Orthorhombic PbB2O4 from first principles

This crystal was modelled from CaB2S4 (Cccm; itself a constructed crystal) by replacing S by O, then replacing Ca by Pb.

Structure relaxed by r2SCAN in the program VASP. Also run on that structure: the hybrid HSE06 (VASP). Relaxed separately: PBEsol (VASP).

Computing times, on virtual CPUs of a shared Intel Xeon server
Method | k-points | One run
r2SCAN (VASP) | 7×7×3 | 5.2 min on 1 CPU
PBEsol (VASP) | 7×7×3 | 2.1 min on 1 CPU
r2SCAN-L (VASP) | 7×7×3 | 4.1 min on 1 CPU
SCAN (VASP) | 7×7×3 | 6.2 min on 1 CPU
DD-r2SCANH (VASP) | 4×4×2 | 4.5 min on 16 CPUs
HSE06 (VASP) | 4×4×2 | 4 min on 16 CPUs
HSE06+BSE (VASP) | 6×6×3 | 13 min on 16 CPUs
One run is the wall time to compute the 14-atom cell from scratch, at fixed geometry with those k-points, plus any analysis of its bands, orbitals and charges, which differs between methods. One run of DD-r2SCANH (VASP) leaves out the run for its permittivity. The time of a method with +BSE in its name includes its semilocal bands and screening, but not the run whose gap it borrows.

Spin-orbit coupling is left out of the properties listed below, though the crystal holds Pb. Optical values are for the mean permittivity over polarisations, from direct transitions, broadened by 0.1 eV or more, and lack excitons, local fields and phonons. They have a k-mesh of their own (12×12×6), which can leave them a few per cent off. For HSE06 they come from the transitions of r2SCAN, all moved by the difference between the direct gaps, which can jump by a few tenths of an eV where that gap changes its k-point or its bands. The onset of absorption is not the band gap. In tests on known crystals, it was typically 23% too low in PBEsol and 8% too low in r2SCAN, but 9% too high with the hybrid HSE06. In tests on transparent crystals, the index at 589 nm was typically 11% too high in PBEsol and 6% too high in r2SCAN, and 3 or 4% off with the hybrid HSE06.

Property | Method and value
Band gap (eV) | r2SCAN gives 2.85, HSE06 gives 3.68, PBEsol gives 2.50
Formation energy (eV/atom) | r2SCAN gives −2.172, PBEsol gives −2.089
Volume per atom (Å³) | r2SCAN gives 11.15, PBEsol gives 11.06
Onset of strong absorption (10 per μm), in eV | r2SCAN gives 3.61, HSE06 gives 4.42, PBEsol gives 3.29
Reflectance at 589 nm (%) | r2SCAN gives 11.4, HSE06 gives 10.1, PBEsol gives 13.4
Refractive index at 589 nm | r2SCAN gives 2.02, HSE06 gives 1.93, PBEsol gives 2.16

In r2SCAN the gap is nearly direct; the valence edge is mainly O p and Pb s; the conduction edge is mainly Pb p. Excitons were added by the Bethe-Salpeter equation (HSE06+BSE, in VASP), on PBEsol bands moved rigidly to the gap of HSE06. In tests, such excitons' binding energies lay up to 35% above those of published calculations. The ions are held still. In a polar crystal their screening weakens the real binding, at times severalfold if it is well under 1 eV. The equation's k-mesh and limited bands can put its refractive index 5% off, or 10% near the absorption edge. HSE06's gap is often 1 to 3 eV too narrow in a wide-gap crystal, and about 1 eV in a thin film, which puts the excitons too low by as much, and an index up to 15% too high. In HSE06+BSE, the lowest direct exciton's binding energy is 0.59 eV and the mean refractive index at 589 nm is 2.17. The binding energy counts from the smallest direct gap, and that exciton is dark or weak.

At 0 K, PBEsol finds it unstable, with imaginary vibration at the zone centre (down to 34i cm⁻¹).

The crystal is orthorhombic (Cccm). Its primitive cell in POSCAR format:
PbB2O4
1.0
2.0233 -4.3794 0
2.0233 4.3794 0
0 0 8.8112
B O Pb
4 8 2
Direct
0.745 0.2552 0
0.255 0.7448 0
0.2552 0.745 0.5
0.7448 0.255 0.5
0 0.5 0.1235
0 0.5 0.8765
0.5 0 0.3765
0.5 0 0.6235
0.3707 0.1189 0
0.6293 0.8811 0
0.1189 0.3707 0.5
0.8811 0.6293 0.5
0 0 0.25
0 0 0.75

B has 4 O at 1.47 to 1.50 Å; Pb has 8 O at 2.66 Å.